Relaxed point defects in Rb2Pd2S3 (Fmmm)

Each is one defect in a periodic cell, named by the atoms that it adds and removes. Nearby atoms may have rearranged, and its site needn't be the most stable one. Unless it was free, the lattice is the bulk crystal's, which may come from another functional.

P in place of one S atom (PPd16Rb16S23, charge +1), relaxed in r2SCAN+rVV10:
56
Lattice="11.9604 0 0 5.9802 8.9479 6.6223 5.9802 -8.9479 6.6223" pbc="T T T"
P 11.126 0.001 0.712
S 5.938 0.001 1.62
Rb 3.07 -1.99 2.139
Rb 3.063 1.988 2.131
Rb 8.852 -2.042 2.181
Rb 8.865 2.049 2.19
Rb 11.979 -1.979 4.527
Rb 5.999 1.858 4.546
Rb 11.981 1.981 4.526
Rb 6.008 -1.857 4.552
S 6.04 -5.239 5.009
S 9.071 -0.001 5.004
S 14.868 0.002 4.994
S 6.048 5.233 5.011
S 11.984 -5.432 5.099
S 9.025 -3.489 5.114
S 14.97 -3.491 5.104
S 9.024 3.489 5.122
S 14.969 3.492 5.107
S 11.979 5.431 5.103
Pd 11.962 -7.231 6.628
Pd 6.042 -7.064 6.587
Pd 10.501 -4.464 6.643
Pd 13.481 -4.466 6.632
Pd 7.521 -4.42 6.636
Pd 16.489 -4.416 6.622
Pd 9.031 -1.704 6.643
Pd 14.932 -1.702 6.634
Pd 9.034 1.7 6.647
Pd 14.926 1.707 6.635
Pd 7.525 4.421 6.646
Pd 16.489 4.421 6.624
Pd 13.479 4.468 6.634
Pd 6.04 7.063 6.586
Pd 11.959 7.23 6.63
Pd 10.501 4.461 6.65
S 11.986 -5.442 8.164
S 17.985 -5.377 8.174
S 9.015 -3.492 8.181
S 14.979 -3.494 8.158
S 9.015 3.487 8.187
S 14.977 3.5 8.161
S 11.985 5.442 8.171
S 17.983 5.383 8.177
S 9.035 -0.003 8.276
S 14.892 0.001 8.271
Rb 17.971 -1.886 8.738
Rb 17.964 1.881 8.732
Rb 11.976 -1.96 8.761
Rb 11.975 1.955 8.755
Rb 15.008 -1.982 11.126
Rb 15.012 1.983 11.126
Rb 20.88 -1.977 11.162
Rb 20.88 1.974 11.157
S 17.902 -0.002 11.635
S 11.623 0 11.796

P in place of one S atom (PPd16Rb16S23, charge -1), relaxed in r2SCAN+rVV10:
56
Lattice="11.9604 0 0 5.9802 8.9479 6.6223 5.9802 -8.9479 6.6223" pbc="T T T"
S 5.98 -0.003 1.621
S 11.965 -0.022 1.621
Rb 2.98 -1.903 2.1
Rb 8.978 -1.901 2.097
Rb 2.995 1.933 2.099
Rb 8.967 1.936 2.1
Rb 5.983 -1.997 4.528
Rb 11.963 -1.905 4.502
Rb 5.982 1.904 4.498
Rb 11.962 1.91 4.51
S 9.052 -3.451 5.028
S 14.87 -3.449 5.035
S 8.955 0.018 5.005
S 14.971 0.016 5.006
S 5.976 -5.445 5.099
S 11.964 -5.45 5.084
S 8.974 3.507 5.089
S 14.948 3.508 5.088
S 5.979 5.409 5.09
S 11.96 5.442 5.087
Pd 17.943 -7.25 6.628
Pd 11.964 -7.236 6.618
Pd 7.483 -4.469 6.636
Pd 10.467 -4.471 6.61
Pd 13.452 -4.467 6.617
Pd 16.434 -4.469 6.64
Pd 8.972 -1.708 6.617
Pd 14.946 -1.706 6.623
Pd 8.97 1.722 6.629
Pd 14.948 1.722 6.628
Pd 7.479 4.468 6.628
Pd 10.466 4.475 6.621
Pd 13.454 4.476 6.623
Pd 16.443 4.464 6.627
Pd 5.984 7.218 6.613
Pd 11.958 7.231 6.621
P 17.941 -5.455 8.077
S 11.959 -5.444 8.152
S 8.977 -3.501 8.152
S 14.941 -3.498 8.159
S 8.941 0.007 8.247
S 14.969 0.011 8.249
S 8.979 3.515 8.166
S 14.94 3.513 8.166
S 11.959 5.441 8.154
S 17.94 5.431 8.158
Rb 11.958 -1.952 8.703
Rb 17.939 -1.944 8.724
Rb 17.938 1.916 8.75
Rb 11.955 1.91 8.764
Rb 14.94 -1.912 11.124
Rb 20.943 -1.916 11.118
Rb 14.923 1.956 11.154
Rb 20.961 1.952 11.155
S 11.962 -0.084 11.534
S 17.944 -0.005 11.623

P in place of one S atom (PPd16Rb16S23, atomic moments summing to 0.8 μB), relaxed in r2SCAN+rVV10:
56
Lattice="11.9604 0 0 5.9802 8.9479 6.6223 5.9802 -8.9479 6.6223" pbc="T T T"
S 5.992 0.004 1.632
S 12.006 0.051 1.623
Rb 2.994 -1.899 2.11
Rb 8.966 -1.917 2.123
Rb 8.945 1.9 2.134
Rb 3.042 1.919 2.161
Rb 5.978 -1.943 4.538
Rb 11.953 -1.906 4.525
Rb 5.983 1.927 4.535
Rb 11.968 1.911 4.576
S 14.889 -3.454 5.047
S 8.962 -0.014 5.037
S 14.96 0.013 5.038
S 5.97 -5.436 5.06
S 11.967 -5.429 5.108
S 9.001 -3.497 5.075
S 8.962 3.501 5.111
S 14.962 3.516 5.12
S 11.955 5.438 5.104
S 5.98 5.459 5.117
Pd 6.123 -7.192 6.608
Pd 11.973 -7.225 6.634
Pd 7.468 -4.585 6.63
Pd 10.458 -4.476 6.635
Pd 13.475 -4.465 6.629
Pd 16.438 -4.477 6.638
Pd 8.942 -1.744 6.644
Pd 14.953 -1.715 6.64
Pd 8.965 1.708 6.646
Pd 7.475 4.485 6.643
Pd 10.46 4.472 6.638
Pd 13.454 4.479 6.642
Pd 11.96 7.233 6.635
Pd 17.932 7.268 6.635
Pd 14.952 1.725 6.654
Pd 16.449 4.495 6.652
P 17.896 -5.447 8.126
S 11.973 -5.429 8.165
S 8.928 -3.555 8.168
S 14.969 -3.51 8.171
S 8.967 3.507 8.173
S 14.951 3.528 8.182
S 11.953 5.442 8.169
S 17.949 5.475 8.173
S 8.944 -0.016 8.259
S 14.955 0 8.266
Rb 11.943 -1.949 8.724
Rb 17.936 -1.89 8.744
Rb 11.959 1.907 8.731
Rb 17.942 1.941 8.749
Rb 14.948 -1.92 11.146
Rb 20.917 -1.938 11.13
Rb 14.978 1.922 11.124
Rb 20.925 1.932 11.147
S 11.895 -0.019 11.594
S 17.946 0.004 11.641
